Relaxed structures: Pnma CaSnO3(010) on P4mm BaTiO3(100)

1 cell of CaSnO3(010) on 2 of BaTiO3(100), with [001] along [011]; the film is strained by +3.0% and −0.5% in the plane and −0.7% along its normal. The learned potential PET-MAD placed the film on the substrate, for up to three pairs of terminations. DFT then relaxed up to 6 Å on each side of the interface, with the rest of the substrate held and the rest of the film rigid, and the same atoms of each slab alone.

The interface (10 Ba, 10 Ca, 60 O, 10 Sn and 10 Ti atoms), relaxed in r2SCAN+rVV10:
100
Lattice="3.9762 4.0379 0 -3.9762 4.0379 0 0 0 51.2" pbc="T T F"
Ba 0.01 0.02 6.801
Ba 0.01 4.058 6.801
O -1.995 6.006 6.756
O 1.981 6.006 6.756
Ti -1.972 2.074 8.649
Ti 2.004 2.074 8.649
O -0.008 1.98 8.667
O -1.99 3.969 8.659
O 1.986 3.969 8.659
O -0.008 6.018 8.667
Ba 0.004 0.014 10.706
Ba 0.004 4.052 10.706
O -1.99 6.01 10.696
O 1.986 6.01 10.696
O 0 1.974 12.667
Ti -1.988 2.087 12.667
Ti 1.988 2.087 12.667
O -1.988 3.953 12.667
O 1.988 3.953 12.667
O 0 6.012 12.667
Ba 0 0.013 14.655
Ba 0 4.051 14.655
O -1.988 6.012 14.655
O 1.988 6.012 14.655
O 0 1.974 16.643
Ti -1.988 2.087 16.643
Ti 1.988 2.087 16.643
O -1.988 3.953 16.643
O 1.988 3.953 16.643
O 0 6.012 16.643
Ba 0 0.013 18.631
Ba 0 4.051 18.631
O -1.988 6.012 18.631
O 1.988 6.012 18.631
O 0.031 1.976 20.594
Ti -2.032 2.096 20.62
Ti 1.933 2.086 20.622
O 2.006 3.945 20.639
O -1.978 3.952 20.596
O 0.036 6.004 20.643
O -1.929 2.048 22.606
Ba -3.961 4.028 22.591
Ba -0.007 4.011 22.595
O -2.048 5.982 22.608
O -0.027 6.138 24.447
O 1.912 4.068 24.469
Ti 2.049 5.883 24.607
Ti -1.855 5.963 24.611
O -0.06 1.96 24.801
O -1.925 4.111 24.807
Ca 0.178 3.832 26.402
Ca 0.183 7.877 26.395
O 2.199 2.445 26.461
O 1.543 5.841 26.462
O 0.005 1.535 27.993
O -1.541 4.009 28.011
Sn -1.961 2.003 28.422
Sn -1.992 6.006 28.422
O 1.61 3.995 28.788
O 0.02 6.424 28.807
Ca 3.746 4.144 30.348
Ca -0.134 4.236 30.347
O -1.391 2.242 30.366
O -2.239 5.44 30.368
O 1.62 3.994 31.9
O 0.023 6.418 31.89
Sn -1.971 6.019 32.31
Sn 2.005 6.019 32.31
O 0.01 1.583 32.732
O -1.586 4.006 32.722
O 2.268 2.554 34.267
Ca -3.719 3.848 34.268
Ca 0.171 3.763 34.269
O 1.436 5.757 34.268
O 0.01 1.584 35.803
O -1.584 4.007 35.815
Sn -1.97 6.018 36.226
Sn 2.005 6.019 36.226
O 1.62 3.993 36.639
O 0.024 6.418 36.647
O -1.403 2.244 38.183
Ca -0.136 4.237 38.184
Ca 3.75 4.153 38.184
O -2.234 5.448 38.183
O 1.62 3.994 39.731
O 0.023 6.418 39.72
Sn -1.975 6.024 40.135
Sn 2 6.028 40.137
O 0.005 1.597 40.593
O -1.592 4.013 40.571
O 2.277 2.551 42.076
O 1.427 5.768 42.08
Ca 0.148 3.767 42.168
Ca -3.722 3.887 42.173
O 0 1.739 43.7
O -1.726 4.027 43.689
Sn 1.959 5.937 44.021
Sn -1.885 6.062 44.018
O 1.555 3.972 44.361
O 0.05 6.49 44.439

The strained slab of Pnma CaSnO3(010) alone (10 Ca, 30 O and 10 Sn atoms), relaxed in r2SCAN+rVV10:
50
Lattice="3.9762 4.0379 0 -3.9762 4.0379 0 0 0 32" pbc="T T F"
O 2.189 2.515 7.016
O 1.484 5.835 7.016
Ca 0.376 3.897 7.232
Ca 0.136 7.68 7.236
O 0.016 1.5 8.569
O -1.512 4.002 8.571
Sn -1.942 1.985 8.948
Sn -1.973 5.991 8.946
O 1.577 3.992 9.366
O 0.027 6.46 9.374
O -1.393 2.236 10.911
Ca -0.142 4.231 10.929
Ca 3.752 4.155 10.925
O -2.225 5.444 10.911
O 0.028 6.417 12.442
O 1.626 3.993 12.452
Sn -1.966 6.017 12.862
Sn 2.01 6.018 12.862
O 0.015 1.581 13.284
O -1.58 4.005 13.274
O 2.274 2.553 14.819
Ca -3.714 3.847 14.819
Ca 0.177 3.761 14.82
O 1.442 5.755 14.819
O 0.015 1.583 16.354
O -1.579 4.005 16.367
Sn -1.965 6.017 16.777
Sn 2.01 6.018 16.777
O 1.626 3.992 17.19
O 0.029 6.416 17.199
O -1.397 2.243 18.735
Ca -0.131 4.235 18.736
Ca 3.756 4.151 18.735
O -2.228 5.446 18.735
O 1.626 3.993 20.282
O 0.028 6.417 20.272
Sn -1.97 6.022 20.687
Sn 2.006 6.027 20.688
O 0.01 1.595 21.144
O -1.586 4.012 21.123
O 2.283 2.549 22.628
O 1.432 5.767 22.631
Ca 0.153 3.765 22.72
Ca -3.717 3.885 22.725
O -1.72 4.026 24.241
O 0.005 1.737 24.251
Sn 1.965 5.936 24.573
Sn -1.88 6.06 24.569
O 1.56 3.97 24.913
O 0.056 6.489 24.991

The interface (10 Ba, 10 Ca, 60 O, 10 Sn and 10 Ti atoms), relaxed in r2SCAN+rVV10:
100
Lattice="3.9762 4.0379 0 -3.9762 4.0379 0 0 0 51.2" pbc="T T F"
O 0.096 1.929 6.791
O -1.941 3.887 6.813
O 2.035 3.887 6.813
O 0.096 5.967 6.791
Ti -2.064 2.096 6.924
Ti 1.912 2.096 6.924
Ba -0.019 4.047 8.724
Ba 3.957 4.047 8.724
O -1.966 6.004 8.804
O 2.011 6.004 8.804
O 0.048 1.962 10.791
Ti -2.057 2.101 10.809
Ti 1.919 2.101 10.809
O -1.969 3.935 10.794
O 2.007 3.935 10.794
O 0.048 6 10.791
Ba 0 0.013 12.777
Ba 0 4.051 12.777
O -1.988 6.012 12.777
O 1.988 6.012 12.777
O 0 1.974 14.765
Ti -1.988 2.087 14.765
Ti 1.988 2.087 14.765
O -1.988 3.953 14.765
O 1.988 3.953 14.765
O 0 6.012 14.765
Ba 0 0.013 16.753
Ba 0 4.051 16.753
O -1.988 6.012 16.753
O 1.988 6.012 16.753
O 0 1.974 18.741
Ti -1.988 2.087 18.741
Ti 1.988 2.087 18.741
O -1.988 3.953 18.741
O 1.988 3.953 18.741
O 0 6.012 18.741
Ba 3.961 4.047 20.719
Ba -0.006 4.055 20.721
O -1.968 6.018 20.726
O 1.988 6.003 20.725
O 0.034 1.989 22.667
Ti -2.038 2.105 22.715
Ti 1.914 2.079 22.716
O 2.007 3.94 22.739
O -1.992 3.955 22.674
O 0.046 6.003 22.745
O -1.871 2.047 24.695
Ba 3.944 4.04 24.675
Ba -0.018 4.059 24.676
O -2.052 5.925 24.695
O 1.679 3.981 26.626
O 0.037 6.359 26.599
Sn -1.93 6.014 26.818
Sn 2.01 5.975 26.817
O 0.035 1.643 27.108
O -1.645 3.983 27.094
Ca -3.742 3.819 28.745
O 2.264 2.47 28.794
Ca 0.203 3.788 28.752
O 1.506 5.769 28.792
O 0.029 1.545 30.298
O -1.553 3.982 30.311
Sn -1.959 5.985 30.737
Sn 2.032 6.003 30.736
O 1.64 3.966 31.132
O 0.044 6.385 31.153
O -1.378 2.21 32.682
Ca 3.775 4.118 32.683
Ca -0.111 4.202 32.683
O -2.209 5.413 32.682
O 1.645 3.96 34.23
O 0.048 6.384 34.22
Sn -1.946 5.984 34.64
Sn 2.03 5.985 34.64
O 0.035 1.548 35.062
O -1.561 3.972 35.052
O 2.293 2.52 36.597
Ca 0.196 3.728 36.598
Ca -3.694 3.814 36.597
O 1.461 5.723 36.597
O 0.035 1.55 38.132
O -1.559 3.972 38.145
Sn -1.945 5.984 38.555
Sn 2.03 5.985 38.556
O 1.645 3.959 38.968
O 0.049 6.383 38.977
O -1.373 2.207 40.508
Ca 3.772 4.123 40.492
Ca -0.125 4.195 40.489
O -2.21 5.409 40.508
O 0.044 6.437 42.048
O 1.588 3.963 42.057
Sn -1.924 1.955 42.468
Sn -1.956 5.96 42.471
O 0.035 1.465 42.852
O -1.489 3.97 42.85
Ca 0.393 3.867 44.198
Ca 0.153 7.651 44.194
O 2.208 2.472 44.408
O 1.511 5.803 44.406

The strained slab of Pnma CaSnO3(010) alone (10 Ca, 30 O and 10 Sn atoms), relaxed in r2SCAN+rVV10:
50
Lattice="3.9762 4.0379 0 -3.9762 4.0379 0 0 0 32" pbc="T T F"
O 0.073 6.46 7.02
O 1.588 3.952 7.098
Sn 1.978 5.913 7.443
Sn -1.859 6.045 7.446
O 0.023 1.724 7.747
O -1.71 4.006 7.76
Ca 0.161 3.733 9.285
Ca -3.687 3.877 9.274
O 2.311 2.529 9.382
O 1.444 5.74 9.378
O 0.029 1.594 10.845
O -1.589 3.987 10.87
Sn -1.951 6 11.321
Sn 2.021 6.002 11.319
O 1.666 3.972 11.739
O 0.044 6.363 11.767
O -1.378 2.215 13.263
Ca 3.775 4.123 13.264
Ca -0.112 4.207 13.265
O -2.21 5.418 13.264
O 1.645 3.965 14.811
O 0.047 6.389 14.801
Sn -1.947 5.989 15.221
Sn 2.029 5.99 15.221
O 0.034 1.553 15.643
O -1.561 3.977 15.633
O 2.292 2.525 17.179
Ca 0.196 3.733 17.18
Ca -3.695 3.819 17.179
O 1.46 5.728 17.179
O 0.034 1.555 18.714
O -1.56 3.977 18.726
Sn -1.946 5.989 19.137
Sn 2.029 5.99 19.137
O 1.645 3.964 19.55
O 0.048 6.388 19.558
O -1.373 2.212 21.089
Ca 3.772 4.128 21.073
Ca -0.126 4.2 21.07
O -2.211 5.414 21.09
O 1.587 3.968 22.638
O 0.044 6.442 22.629
Sn -1.924 1.96 23.049
Sn -1.957 5.965 23.052
O 0.034 1.47 23.433
O -1.49 3.975 23.431
Ca 0.392 3.872 24.779
Ca 0.152 7.656 24.775
O 2.208 2.477 24.989
O 1.51 5.808 24.987

The interface (10 Ba, 10 Ca, 60 O, 10 Sn and 10 Ti atoms), relaxed in r2SCAN+rVV10:
100
Lattice="3.9762 4.0379 0 -3.9762 4.0379 0 0 0 51.2" pbc="T T F"
O -1.995 6.006 6.747
O 1.981 6.006 6.747
Ba 0.01 0.02 6.792
Ba 0.01 4.058 6.792
Ti -1.972 2.074 8.639
Ti 2.004 2.074 8.639
O -1.99 3.969 8.65
O 1.986 3.969 8.65
O -0.008 1.98 8.657
O -0.008 6.018 8.657
Ba 0.004 0.014 10.697
Ba 0.004 4.052 10.697
O -1.99 6.01 10.687
O 1.986 6.01 10.687
O 0 1.974 12.657
Ti -1.988 2.087 12.657
Ti 1.988 2.087 12.657
O -1.988 3.953 12.657
O 1.988 3.953 12.657
O 0 6.012 12.657
Ba 0 0.013 14.645
Ba 0 4.051 14.645
O -1.988 6.012 14.645
O 1.988 6.012 14.645
O 0 1.974 16.634
Ti -1.988 2.087 16.634
Ti 1.988 2.087 16.634
O -1.988 3.953 16.634
O 1.988 3.953 16.634
O 0 6.012 16.634
Ba 0 0.013 18.622
Ba 0 4.051 18.622
O -1.988 6.012 18.622
O 1.988 6.012 18.622
O 0.043 1.968 20.598
Ti -2.056 2.094 20.607
Ti 1.92 2.094 20.6
O -1.972 3.947 20.62
O 2 3.947 20.621
O 0.044 6.008 20.602
O -1.948 1.985 22.599
Ba -0.04 4.031 22.628
Ba 3.936 4.035 22.627
O -1.957 6.019 22.587
O 0.092 6.024 24.416
O 0.081 2.012 24.456
Ti 1.834 2.003 24.529
Ti 1.833 6.044 24.552
O -1.963 4.003 24.738
O 2.089 4.037 24.728
O -1.759 6.037 26.45
O 2.007 6.027 26.636
Sn -1.734 4.04 26.869
Sn 2.239 4 26.852
O 0.209 3.798 27.015
O -3.742 4.046 27.34
Ca 0.45 2.006 28.746
O 1.894 3.867 28.848
O -1.564 4.686 28.832
Ca 0.392 5.951 28.805
O -1.298 2.121 30.287
O 0.285 7.645 30.451
Sn -1.731 4.123 30.778
Sn 2.307 4.14 30.788
O 0.297 4.527 31.14
O 1.873 2.1 31.188
Ca 0.154 2.35 32.729
O -1.943 3.561 32.728
O 2.864 4.395 32.728
Ca 0.065 6.304 32.729
O 1.911 2.107 34.276
O 0.314 4.532 34.266
Sn -1.681 4.132 34.686
Sn 2.296 4.133 34.686
O -1.295 2.12 35.098
O -3.676 3.734 35.108
Ca 0.462 1.876 36.644
O 1.727 3.871 36.643
O -1.417 4.705 36.643
Ca 0.548 6 36.643
O -1.293 2.12 38.191
O -3.676 3.735 38.178
Sn -1.68 4.132 38.601
Sn 2.296 4.133 38.601
O 1.911 2.107 39.014
O 0.314 4.531 39.023
Ca 0.141 2.343 40.535
Ca 0.062 6.309 40.538
O -1.944 3.557 40.554
O 2.869 4.392 40.554
O 1.854 2.111 42.103
O 0.31 4.585 42.094
Sn -1.69 4.107 42.517
Sn 2.318 4.141 42.514
O -1.223 2.118 42.896
O 0.301 7.689 42.898
Ca 0.659 2.015 44.244
Ca 0.419 5.799 44.24
O 1.776 3.95 44.452
O -1.502 4.657 44.454
